Relaxed structures from a DFT study of Mg in place of Al at the 180° domain wall on (10-10) in wurtzite AlN

They can include metastable forms and reference structures, such as a clean host or a free molecule. Learned potentials proposed many of the starting structures, and made any amorphous part.

The defect with the wall at one place (Al107MgN108, charge -1), relaxed in r2SCAN+rVV10:
216
Lattice="9.6921 0 0 0 9.6836 0 0.0002 1.6141 25.2301" pbc="T T T"
N 2.694 2.331 0.973
Al 4.628 2.331 0.972
N 7.539 2.331 0.975
Al 9.474 2.331 0.974
N 2.695 5.559 0.976
Al 4.629 5.559 0.975
N 7.538 5.559 0.978
Al 9.473 5.559 0.98
N 2.694 8.787 0.973
Al 4.628 8.787 0.972
N 7.539 8.787 0.975
Al 9.474 8.787 0.975
N 0.285 0.718 1.892
Al 2.187 0.718 1.875
N 5.131 0.717 1.891
Al 7.032 0.718 1.876
N 0.285 3.944 1.894
Al 2.187 3.945 1.876
N 5.131 3.944 1.892
Al 7.032 3.945 1.877
N 0.285 7.174 1.894
Al 2.187 7.173 1.876
N 5.131 7.174 1.892
Al 7.032 7.174 1.877
N 2.705 0.718 3.749
N 7.55 0.718 3.749
N 2.705 3.945 3.75
N 2.704 7.173 3.75
Al 4.609 0.718 3.752
Al 9.455 0.718 3.753
Al 4.609 3.945 3.753
N 7.55 3.945 3.75
Al 9.455 3.944 3.754
Al 4.609 7.173 3.753
N 7.55 7.173 3.75
Al 9.455 7.174 3.754
N 0.281 2.331 4.68
Al 2.186 2.331 4.673
N 5.127 2.331 4.68
Al 7.032 2.331 4.673
N 0.281 5.559 4.679
Al 2.186 5.559 4.672
N 5.127 5.559 4.679
Al 7.032 5.559 4.673
N 0.281 8.788 4.679
Al 2.186 8.787 4.672
N 5.128 8.787 4.679
Al 7.032 8.787 4.673
N 2.708 2.331 6.537
Al 4.61 2.331 6.55
N 7.554 2.331 6.538
Al 9.456 2.331 6.549
N 2.708 5.559 6.536
Al 4.61 5.559 6.549
N 7.554 5.559 6.537
Al 9.456 5.559 6.548
N 2.708 8.788 6.536
Al 4.61 8.788 6.549
N 7.554 8.787 6.537
Al 9.456 8.788 6.548
Al 2.207 7.173 7.449
N 0.271 0.717 7.454
Al 2.205 0.718 7.452
N 5.117 0.717 7.455
Al 7.051 0.718 7.453
N 0.271 3.945 7.453
Al 2.205 3.945 7.452
N 5.117 3.945 7.455
Al 7.051 3.945 7.453
N 0.272 7.173 7.45
N 5.116 7.173 7.453
Al 7.051 7.173 7.451
Al 0.368 0.717 9.393
N 2.304 0.717 9.381
Al 5.215 0.718 9.395
N 7.149 0.717 9.382
Al 0.368 3.946 9.393
N 2.304 3.946 9.381
Al 5.215 3.945 9.395
N 7.149 3.945 9.381
Al 0.369 7.173 9.388
N 2.305 7.173 9.377
Al 5.214 7.173 9.393
N 7.148 7.173 9.378
Al 2.809 2.331 10.299
N 4.711 2.331 10.3
Al 7.656 2.331 10.299
N 9.557 2.331 10.294
Al 2.81 5.56 10.296
N 4.711 5.56 10.298
Al 7.656 5.561 10.296
N 9.557 5.563 10.291
Al 2.81 8.786 10.296
N 4.711 8.786 10.298
Al 7.656 8.786 10.296
N 9.557 8.783 10.291
Al 0.385 2.332 12.17
N 2.291 2.332 12.157
Al 5.235 2.331 12.174
N 7.139 2.332 12.159
Al 0.39 5.564 12.164
N 2.294 5.563 12.155
Al 5.233 5.56 12.172
N 7.135 5.563 12.154
Al 0.39 8.782 12.164
N 2.294 8.784 12.155
Al 5.233 8.786 12.172
N 7.135 8.784 12.154
Al 2.807 3.946 13.098
N 4.713 3.947 13.085
Al 7.658 3.95 13.097
N 9.562 3.96 13.063
Al 2.807 7.173 13.1
N 4.714 7.173 13.093
Al 7.654 7.173 13.098
N 9.561 7.173 13.088
Al 2.807 10.4 13.098
N 4.713 10.399 13.085
Al 7.658 10.396 13.097
N 9.562 10.387 13.062
Al 0.384 3.936 14.943
N 2.298 3.949 14.949
N 7.127 3.961 14.945
Al 0.384 10.41 14.943
N 2.298 10.397 14.949
N 7.127 10.386 14.945
Al 5.23 3.948 14.961
Al 0.384 7.173 14.969
N 2.29 7.173 14.954
Al 5.232 7.173 14.969
N 7.138 7.173 14.953
Al 5.23 10.398 14.961
N 9.529 2.331 15.733
Al 2.815 2.332 15.907
N 4.732 2.332 15.873
Al 7.665 2.332 15.87
Al 2.802 5.557 15.895
N 4.709 5.562 15.891
Al 7.658 5.558 15.895
N 9.564 5.558 15.89
Al 2.802 8.789 15.896
N 4.709 8.785 15.891
Al 7.658 8.788 15.895
N 9.564 8.788 15.89
N 7.126 5.571 17.748
N 7.126 8.776 17.748
Mg 0.336 2.332 17.757
N 2.416 2.332 17.756
Al 5.219 2.332 17.76
N 7.154 2.331 17.756
Al 0.385 5.562 17.78
N 2.299 5.562 17.756
Al 5.23 5.563 17.761
Al 0.385 8.785 17.78
N 2.299 8.784 17.756
Al 5.229 8.784 17.762
Al 2.816 3.933 18.681
N 4.733 3.96 18.704
Al 7.665 3.964 18.7
Al 2.806 7.173 18.688
N 4.711 7.173 18.7
Al 7.663 7.173 18.682
N 9.565 7.173 18.696
Al 2.816 10.414 18.681
N 4.733 10.387 18.704
Al 7.666 10.383 18.7
N 9.529 4.071 18.773
N 9.529 10.276 18.773
N 2.298 3.949 20.566
Al 5.23 3.948 20.561
N 7.128 3.947 20.578
Al 0.383 3.966 20.559
Al 0.379 7.173 20.559
N 2.289 7.173 20.561
Al 5.233 7.173 20.556
N 7.141 7.173 20.559
Al 0.383 10.38 20.559
N 2.298 10.398 20.566
Al 5.23 10.399 20.561
N 7.128 10.4 20.578
Al 2.805 2.332 21.478
N 4.71 2.331 21.498
Al 7.661 2.332 21.48
N 9.565 2.331 21.499
Al 2.81 5.56 21.481
N 4.714 5.565 21.5
Al 7.662 5.559 21.485
N 9.563 5.572 21.524
Al 2.81 8.787 21.481
N 4.714 8.782 21.5
Al 7.662 8.788 21.485
N 9.563 8.775 21.524
Al 0.386 2.332 23.355
N 2.288 2.332 23.358
Al 5.233 2.332 23.354
N 7.135 2.332 23.36
Al 0.389 5.564 23.368
N 2.291 5.561 23.361
Al 5.233 5.561 23.358
N 7.133 5.561 23.362
Al 0.389 8.783 23.368
N 2.291 8.786 23.361
Al 5.232 8.786 23.358
N 7.133 8.785 23.362
Al 2.792 3.945 24.259
N 4.727 3.945 24.276
Al 7.639 3.946 24.261
N 9.574 3.945 24.28
Al 2.794 7.173 24.263
N 4.728 7.173 24.28
Al 7.639 7.173 24.265
N 9.574 7.173 24.291
Al 2.792 10.402 24.26
N 4.727 10.401 24.276
Al 7.639 10.401 24.261
N 9.574 10.401 24.28

The defect with the wall at one place (Al107MgN108, charge -1), relaxed in r2SCAN+rVV10:
216
Lattice="9.6921 0 0 0 9.6836 0 0.0002 1.6141 25.2301" pbc="T T T"
N 2.706 2.331 0.959
Al 4.64 2.331 0.974
N 7.55 2.331 0.959
Al 9.485 2.331 0.969
N 2.705 5.559 0.963
Al 4.64 5.559 0.976
N 7.551 5.558 0.962
Al 9.486 5.558 0.974
N 2.705 8.787 0.963
Al 4.64 8.787 0.976
N 7.551 8.787 0.962
Al 9.486 8.787 0.974
N 0.297 0.72 1.872
Al 2.199 0.718 1.877
N 5.143 0.718 1.879
Al 7.044 0.718 1.877
N 0.297 3.941 1.872
Al 2.199 3.943 1.877
N 5.143 3.944 1.879
Al 7.044 3.944 1.877
N 0.297 7.173 1.875
Al 2.198 7.173 1.88
N 5.143 7.173 1.881
Al 7.045 7.173 1.88
N 2.719 0.72 3.735
N 7.56 0.72 3.736
Al 9.465 0.722 3.745
N 2.719 3.941 3.735
N 7.56 3.941 3.736
Al 9.465 3.94 3.745
N 2.715 7.173 3.741
N 7.564 7.173 3.739
Al 4.621 0.718 3.753
Al 4.622 3.944 3.753
Al 4.62 7.173 3.755
Al 9.47 7.173 3.751
N 0.292 5.544 4.644
N 0.292 8.801 4.644
N 0.294 2.331 4.669
Al 2.201 2.331 4.679
N 5.141 2.331 4.674
Al 7.047 2.331 4.681
Al 2.197 5.554 4.678
N 5.142 5.557 4.666
Al 7.048 5.558 4.679
Al 2.197 8.791 4.678
N 5.142 8.788 4.666
Al 7.048 8.788 4.679
N 2.717 2.331 6.534
Al 4.623 2.331 6.55
N 7.565 2.331 6.535
N 2.727 5.543 6.526
Al 4.624 5.556 6.542
N 7.557 5.555 6.53
Al 9.47 5.568 6.524
N 2.727 8.802 6.526
Al 4.624 8.79 6.542
N 7.557 8.79 6.53
Al 9.47 8.777 6.524
Al 9.471 2.331 6.55
N 0.326 7.173 7.314
N 0.29 0.716 7.471
Al 2.196 0.716 7.476
N 5.146 0.719 7.472
Al 7.053 0.715 7.476
N 0.29 3.946 7.471
Al 2.196 3.946 7.476
N 5.146 3.942 7.472
Al 7.053 3.947 7.476
Al 2.19 7.173 7.451
N 5.122 7.173 7.454
Al 7.04 7.173 7.488
N 2.728 0.728 9.33
Al 4.625 0.72 9.342
N 7.555 0.72 9.337
N 2.728 3.934 9.329
Al 4.625 3.942 9.342
N 7.555 3.942 9.337
N 2.701 7.173 9.337
Al 4.635 7.173 9.341
N 7.438 7.173 9.337
Mg 9.518 7.173 9.338
Al 9.47 0.719 9.361
Al 9.47 3.942 9.361
N 0.289 2.331 10.277
Al 2.191 2.331 10.263
N 5.143 2.331 10.281
Al 7.048 2.331 10.268
Al 2.189 5.54 10.282
N 5.122 5.544 10.286
Al 7.039 5.572 10.263
Al 2.189 8.805 10.282
N 5.122 8.801 10.286
Al 7.039 8.774 10.263
N 0.325 5.433 10.354
N 0.325 8.912 10.354
N 2.714 2.331 12.14
Al 4.621 2.331 12.137
N 7.565 2.331 12.142
Al 9.475 2.331 12.14
Al 9.471 5.538 12.14
Al 4.625 5.556 12.142
N 7.556 5.555 12.147
Al 4.625 8.789 12.142
N 7.556 8.79 12.147
Al 9.471 8.807 12.14
N 2.727 5.558 12.16
N 2.727 8.788 12.16
N 0.291 3.932 13.106
Al 2.192 3.945 13.066
N 5.141 3.939 13.082
Al 7.045 3.944 13.062
N 0.29 7.173 13.081
Al 2.193 7.173 13.062
N 5.145 7.173 13.079
Al 7.049 7.173 13.059
N 0.291 10.413 13.106
Al 2.192 10.4 13.066
N 5.141 10.406 13.082
Al 7.045 10.401 13.062
N 2.721 3.943 14.943
Al 4.622 3.943 14.939
N 7.563 3.943 14.942
Al 9.466 3.94 14.949
N 2.72 7.173 14.941
Al 4.622 7.173 14.935
N 7.566 7.173 14.94
Al 9.469 7.173 14.936
N 2.721 10.402 14.943
Al 4.622 10.402 14.939
N 7.563 10.402 14.942
Al 9.466 10.405 14.949
Al 2.215 2.331 15.846
Al 7.06 2.331 15.844
Al 2.216 5.558 15.842
Al 7.063 5.559 15.841
Al 2.216 8.787 15.842
Al 7.063 8.786 15.841
N 0.28 2.331 15.872
N 5.127 2.331 15.861
N 0.281 5.559 15.862
N 5.128 5.559 15.857
N 0.281 8.786 15.862
N 5.128 8.786 15.857
Al 0.382 2.331 17.792
N 2.316 2.331 17.789
Al 5.226 2.331 17.786
N 7.16 2.331 17.787
Al 0.381 5.559 17.786
N 2.315 5.558 17.786
Al 5.226 5.559 17.784
N 7.161 5.559 17.785
Al 0.381 8.786 17.786
N 2.315 8.787 17.786
Al 5.226 8.786 17.784
N 7.161 8.787 17.784
Al 2.823 3.946 18.689
N 4.724 3.946 18.703
Al 7.668 3.945 18.688
N 9.569 3.946 18.705
Al 2.822 7.173 18.687
N 4.724 7.173 18.702
Al 7.668 7.173 18.687
N 9.569 7.173 18.703
Al 2.823 10.4 18.689
N 4.724 10.4 18.703
Al 7.668 10.4 18.688
N 9.569 10.399 18.705
Al 0.399 3.945 20.565
N 2.304 3.945 20.562
Al 5.245 3.945 20.564
N 7.15 3.945 20.561
Al 0.399 7.173 20.564
N 2.304 7.173 20.561
Al 5.246 7.173 20.563
N 7.15 7.173 20.56
Al 0.399 10.4 20.565
N 2.304 10.4 20.562
Al 5.245 10.4 20.564
N 7.15 10.4 20.561
Al 2.823 2.331 21.484
N 4.727 2.331 21.49
Al 7.668 2.331 21.484
N 9.573 2.331 21.49
Al 2.823 5.559 21.484
N 4.727 5.559 21.49
Al 7.668 5.559 21.483
N 9.573 5.559 21.49
Al 2.823 8.786 21.485
N 4.727 8.786 21.491
Al 7.668 8.786 21.484
N 9.573 8.786 21.491
N 2.301 2.331 23.348
N 7.146 2.33 23.348
N 2.301 5.559 23.348
N 7.146 5.559 23.348
N 2.3 8.787 23.349
N 7.146 8.787 23.349
Al 0.399 2.331 23.36
Al 5.245 2.331 23.36
Al 0.399 5.559 23.36
Al 5.245 5.559 23.36
Al 0.399 8.787 23.361
Al 5.245 8.787 23.361
Al 2.804 3.945 24.262
N 4.739 3.945 24.264
Al 7.648 3.945 24.261
N 9.583 3.945 24.261
Al 2.803 7.173 24.264
N 4.738 7.173 24.266
Al 7.649 7.173 24.263
N 9.584 7.173 24.265
Al 2.803 10.4 24.264
N 4.738 10.4 24.266
Al 7.649 10.4 24.263
N 9.584 10.401 24.265

The defect with the wall at one place (Al107MgN108, charge -1), relaxed in r2SCAN+rVV10:
216
Lattice="9.6921 0 0 0 9.6836 0 0.0002 1.6141 25.2301" pbc="T T T"
N 2.694 2.331 0.963
Al 4.628 2.332 0.972
N 7.539 2.331 0.963
Al 9.474 2.331 0.971
N 2.694 5.56 0.963
Al 4.628 5.56 0.972
N 7.539 5.56 0.963
Al 9.474 5.56 0.972
N 2.694 8.787 0.964
Al 4.628 8.787 0.973
N 7.539 8.787 0.964
Al 9.474 8.787 0.973
N 0.285 0.718 1.88
Al 2.187 0.718 1.875
N 5.131 0.718 1.881
Al 7.033 0.718 1.876
N 0.285 3.946 1.877
Al 2.187 3.946 1.873
N 5.131 3.946 1.879
Al 7.032 3.946 1.874
N 0.285 7.173 1.88
Al 2.187 7.174 1.875
N 5.131 7.173 1.881
Al 7.033 7.174 1.876
N 2.705 0.718 3.739
N 7.551 0.718 3.74
N 2.706 3.946 3.736
Al 4.61 3.946 3.749
N 7.551 3.946 3.737
Al 9.455 3.946 3.746
N 2.705 7.173 3.739
N 7.551 7.173 3.74
Al 4.61 0.718 3.752
Al 9.456 0.718 3.751
Al 4.61 7.174 3.752
Al 9.456 7.173 3.751
N 0.282 2.335 4.662
Al 2.187 2.333 4.67
N 5.129 2.333 4.668
Al 7.033 2.333 4.671
N 0.282 5.556 4.663
Al 2.187 5.558 4.67
N 5.129 5.558 4.668
Al 7.033 5.559 4.671
N 0.281 8.787 4.667
Al 2.185 8.788 4.671
N 5.13 8.788 4.669
Al 7.035 8.788 4.675
N 2.712 2.337 6.524
Al 4.611 2.334 6.547
N 7.554 2.334 6.527
Al 9.457 2.335 6.541
N 2.712 5.554 6.524
Al 4.611 5.557 6.547
N 7.554 5.558 6.527
Al 9.457 5.557 6.541
N 2.71 8.787 6.524
Al 4.609 8.787 6.547
N 7.555 8.787 6.534
Al 9.459 8.787 6.552
N 0.282 0.73 7.422
Al 2.211 0.721 7.445
N 5.113 0.72 7.442
N 0.269 3.946 7.446
N 0.282 7.161 7.422
Al 2.211 7.17 7.445
N 5.113 7.172 7.442
Al 7.048 0.722 7.453
Al 2.203 3.946 7.451
N 5.119 3.946 7.451
Al 7.053 3.946 7.454
Al 7.048 7.17 7.454
Al 0.366 0.71 9.371
N 2.311 0.721 9.369
Al 5.207 0.721 9.392
N 7.13 0.733 9.374
Al 0.365 3.946 9.399
N 2.3 3.946 9.376
Al 5.214 3.946 9.399
N 7.149 3.946 9.378
Al 0.366 7.181 9.371
N 2.311 7.17 9.369
Al 5.207 7.17 9.392
N 7.131 7.158 9.374
N 9.521 8.787 10.142
Al 2.801 2.33 10.297
N 4.703 2.335 10.303
Al 7.657 2.33 10.298
N 9.559 2.329 10.301
Al 2.801 5.561 10.297
N 4.703 5.556 10.303
Al 7.657 5.561 10.298
N 9.559 5.562 10.301
Al 2.814 8.787 10.309
N 4.726 8.787 10.286
Al 7.661 8.787 10.271
Al 0.385 2.334 12.193
N 2.297 2.334 12.164
Al 5.229 2.335 12.175
N 7.124 2.343 12.158
N 7.124 5.548 12.158
Al 0.386 5.557 12.193
N 2.297 5.557 12.164
Al 5.23 5.556 12.175
Mg 0.335 8.787 12.168
N 2.413 8.787 12.162
Al 5.22 8.787 12.173
N 7.152 8.787 12.165
Al 2.803 3.946 13.095
N 4.709 3.946 13.109
Al 7.66 3.946 13.091
N 9.563 3.946 13.104
Al 2.812 7.187 13.089
N 4.73 7.159 13.113
Al 7.663 7.155 13.109
Al 2.812 10.387 13.089
N 4.73 10.415 13.113
Al 7.662 10.42 13.109
N 9.527 0.843 13.181
N 9.527 7.048 13.181
Al 0.378 3.946 14.967
N 2.287 3.946 14.97
Al 5.232 3.946 14.964
N 7.139 3.946 14.969
Al 0.382 7.153 14.966
N 2.296 7.17 14.975
Al 5.228 7.171 14.969
N 7.126 7.172 14.988
Al 0.382 10.422 14.966
N 2.296 10.405 14.975
Al 5.228 10.404 14.969
N 7.126 10.403 14.988
Al 2.805 2.332 15.894
N 4.711 2.337 15.909
Al 7.658 2.331 15.899
N 9.561 2.344 15.932
N 9.561 5.547 15.932
Al 2.805 5.559 15.894
N 4.711 5.554 15.909
Al 7.658 5.56 15.899
Al 2.801 8.787 15.891
N 4.707 8.787 15.907
Al 7.657 8.787 15.894
N 9.562 8.787 15.907
Al 0.386 2.336 17.77
N 2.293 2.333 17.773
Al 5.229 2.333 17.76
N 7.134 2.334 17.773
Al 0.386 5.555 17.77
N 2.293 5.558 17.773
Al 5.229 5.558 17.76
N 7.134 5.558 17.773
Al 0.383 8.788 17.757
N 2.29 8.787 17.771
Al 5.23 8.787 17.757
N 7.136 8.787 17.772
Al 2.809 3.946 18.693
N 4.714 3.946 18.703
Al 7.654 3.946 18.694
N 9.56 3.946 18.714
Al 2.808 7.174 18.69
N 4.713 7.174 18.7
Al 7.654 7.173 18.69
N 9.56 7.173 18.704
Al 2.808 10.401 18.69
N 4.713 10.401 18.699
Al 7.654 10.402 18.69
N 9.56 10.401 18.704
Al 0.385 3.946 20.563
N 2.292 3.946 20.565
Al 5.231 3.946 20.558
N 7.136 3.946 20.566
Al 0.385 7.174 20.557
N 2.291 7.174 20.562
Al 5.231 7.174 20.555
N 7.137 7.173 20.563
Al 0.385 10.401 20.557
N 2.291 10.401 20.562
Al 5.231 10.401 20.555
N 7.137 10.402 20.562
Al 2.811 2.331 21.483
N 4.715 2.331 21.492
Al 7.657 2.331 21.483
N 9.561 2.331 21.495
Al 2.811 5.56 21.483
N 4.715 5.56 21.492
Al 7.657 5.56 21.483
N 9.561 5.561 21.495
Al 2.811 8.788 21.482
N 4.715 8.788 21.491
Al 7.657 8.788 21.482
N 9.561 8.788 21.493
Al 0.387 2.331 23.358
N 2.288 2.332 23.351
Al 5.233 2.332 23.357
N 7.134 2.332 23.351
Al 0.387 5.56 23.358
N 2.288 5.56 23.351
Al 5.233 5.56 23.357
N 7.134 5.56 23.351
Al 0.387 8.788 23.357
N 2.288 8.788 23.35
Al 5.233 8.788 23.356
N 7.134 8.788 23.35
Al 2.792 3.946 24.26
N 4.726 3.946 24.267
Al 7.637 3.946 24.26
N 9.572 3.946 24.267
Al 2.792 7.174 24.26
N 4.726 7.174 24.267
Al 7.637 7.174 24.26
N 9.572 7.174 24.268
Al 2.792 10.401 24.261
N 4.726 10.401 24.268
Al 7.637 10.401 24.261
N 9.572 10.401 24.268

The defect with the wall at one place (Al107MgN108, charge -1), relaxed in r2SCAN+rVV10:
216
Lattice="9.6921 0 0 0 9.6836 0 0.0002 1.6141 25.2301" pbc="T T T"
N 2.693 2.331 0.963
Al 4.628 2.331 0.972
N 7.539 2.331 0.964
Al 9.474 2.331 0.971
N 2.693 5.56 0.963
Al 4.628 5.56 0.972
N 7.539 5.56 0.964
Al 9.474 5.56 0.971
N 2.693 8.787 0.964
Al 4.628 8.787 0.973
N 7.539 8.787 0.964
Al 9.474 8.787 0.972
N 0.285 0.718 1.879
Al 2.187 0.718 1.876
N 5.131 0.718 1.881
Al 7.033 0.718 1.876
N 0.286 3.946 1.876
Al 2.187 3.946 1.874
N 5.131 3.946 1.88
Al 7.032 3.946 1.874
N 0.285 7.173 1.88
Al 2.187 7.173 1.876
N 5.131 7.173 1.881
Al 7.033 7.173 1.877
N 2.705 0.718 3.739
N 7.551 0.718 3.74
Al 9.456 0.718 3.749
N 2.706 3.946 3.736
Al 4.609 3.946 3.75
N 7.55 3.946 3.736
Al 9.454 3.946 3.744
N 2.705 7.173 3.739
N 7.551 7.173 3.74
Al 9.456 7.173 3.749
Al 4.609 0.718 3.751
Al 4.609 7.173 3.752
N 0.283 2.336 4.661
Al 2.189 2.333 4.674
N 5.128 2.332 4.669
Al 7.034 2.333 4.675
N 0.283 5.556 4.661
Al 2.189 5.558 4.674
N 5.128 5.559 4.669
Al 7.034 5.559 4.675
N 0.283 8.787 4.664
Al 2.188 8.787 4.676
N 5.129 8.787 4.67
Al 7.036 8.787 4.678
N 2.709 2.335 6.528
Al 4.613 2.332 6.544
N 7.55 2.335 6.529
Al 9.457 2.337 6.533
N 2.709 5.556 6.528
Al 4.613 5.559 6.544
N 7.55 5.556 6.529
Al 9.457 5.554 6.533
N 2.706 8.787 6.53
Al 4.612 8.787 6.545
N 7.554 8.787 6.533
Al 9.463 8.787 6.54
N 0.284 0.733 7.433
N 0.284 7.158 7.433
Al 2.187 0.721 7.467
N 5.131 0.718 7.461
Al 7.035 0.719 7.469
N 0.282 3.946 7.46
Al 2.187 3.946 7.467
N 5.13 3.946 7.466
Al 7.034 3.946 7.47
Al 2.187 7.171 7.467
N 5.131 7.173 7.461
Al 7.035 7.172 7.469
N 2.719 0.725 9.316
Al 4.614 0.714 9.346
N 7.555 0.727 9.321
Al 9.463 0.715 9.316
N 2.707 3.946 9.323
Al 4.607 3.946 9.346
N 7.556 3.946 9.326
Al 9.46 3.946 9.348
N 2.719 7.167 9.316
Al 4.614 7.177 9.345
N 7.555 7.164 9.321
Al 9.463 7.176 9.316
N 0.289 8.788 10.097
N 0.272 2.331 10.247
Al 2.204 2.327 10.245
N 5.116 2.333 10.248
Al 7.052 2.333 10.25
N 0.272 5.56 10.247
Al 2.204 5.564 10.245
N 5.116 5.558 10.248
Al 7.052 5.559 10.25
Al 2.179 8.787 10.243
N 5.145 8.787 10.24
Al 7.076 8.788 10.255
N 2.423 8.787 12.137
Al 0.371 2.336 12.208
N 2.313 2.335 12.174
Al 5.209 2.335 12.193
N 7.132 2.343 12.179
N 7.132 5.548 12.179
Al 0.371 5.555 12.208
N 2.314 5.556 12.174
Al 5.209 5.556 12.193
Mg 0.263 8.788 12.183
Al 5.183 8.787 12.186
N 7.163 8.787 12.195
Al 2.806 3.945 13.089
N 4.706 3.946 13.113
Al 7.662 3.946 13.088
N 9.561 3.946 13.106
Al 2.808 7.19 13.072
N 4.722 7.16 13.117
Al 7.66 7.15 13.113
Al 2.808 10.384 13.071
N 4.722 10.414 13.117
Al 7.66 10.425 13.113
N 9.523 0.847 13.187
N 9.523 7.045 13.187
Al 0.379 3.946 14.971
N 2.286 3.946 14.968
Al 5.233 3.946 14.969
N 7.139 3.946 14.971
Al 0.384 7.153 14.97
N 2.295 7.172 14.969
Al 5.226 7.171 14.973
N 7.122 7.171 14.992
Al 0.384 10.422 14.97
N 2.296 10.403 14.969
Al 5.226 10.403 14.973
N 7.122 10.404 14.992
Al 2.803 2.331 15.89
N 4.709 2.337 15.909
Al 7.656 2.331 15.9
N 9.56 2.344 15.934
N 9.56 5.547 15.934
Al 2.803 5.56 15.89
N 4.709 5.554 15.909
Al 7.656 5.56 15.9
Al 2.799 8.787 15.888
N 4.705 8.787 15.908
Al 7.654 8.787 15.895
N 9.56 8.787 15.908
Al 0.385 2.336 17.771
N 2.292 2.333 17.772
Al 5.228 2.333 17.761
N 7.133 2.334 17.775
Al 0.385 5.555 17.771
N 2.292 5.558 17.772
Al 5.228 5.558 17.761
N 7.133 5.557 17.775
Al 0.382 8.787 17.758
N 2.288 8.787 17.77
Al 5.229 8.787 17.758
N 7.135 8.787 17.773
Al 2.808 3.946 18.692
N 4.713 3.945 18.704
Al 7.653 3.946 18.695
N 9.559 3.946 18.715
Al 2.806 7.174 18.689
N 4.712 7.174 18.7
Al 7.653 7.173 18.691
N 9.559 7.173 18.704
Al 2.806 10.4 18.689
N 4.712 10.401 18.7
Al 7.653 10.402 18.691
N 9.559 10.401 18.704
Al 0.385 3.946 20.563
N 2.291 3.945 20.565
Al 5.229 3.946 20.558
N 7.135 3.946 20.566
Al 0.384 7.174 20.558
N 2.291 7.174 20.562
Al 5.23 7.173 20.556
N 7.136 7.173 20.564
Al 0.384 10.401 20.558
N 2.291 10.401 20.562
Al 5.23 10.401 20.556
N 7.136 10.401 20.563
Al 2.81 2.331 21.483
N 4.714 2.331 21.493
Al 7.656 2.331 21.484
N 9.56 2.33 21.495
Al 2.81 5.56 21.483
N 4.714 5.56 21.493
Al 7.656 5.56 21.484
N 9.56 5.561 21.495
Al 2.81 8.787 21.482
N 4.714 8.787 21.492
Al 7.656 8.787 21.483
N 9.56 8.787 21.494
Al 0.386 2.331 23.358
N 2.288 2.331 23.351
Al 5.232 2.331 23.357
N 7.133 2.331 23.351
Al 0.386 5.56 23.358
N 2.288 5.56 23.351
Al 5.232 5.56 23.357
N 7.134 5.56 23.352
Al 0.386 8.788 23.357
N 2.288 8.787 23.35
Al 5.232 8.787 23.356
N 7.134 8.788 23.351
Al 2.791 3.945 24.26
N 4.726 3.946 24.267
Al 7.637 3.945 24.261
N 9.572 3.945 24.267
Al 2.791 7.174 24.261
N 4.726 7.174 24.267
Al 7.637 7.174 24.261
N 9.572 7.174 24.267
Al 2.791 10.401 24.261
N 4.726 10.401 24.268
Al 7.637 10.401 24.261
N 9.572 10.401 24.268
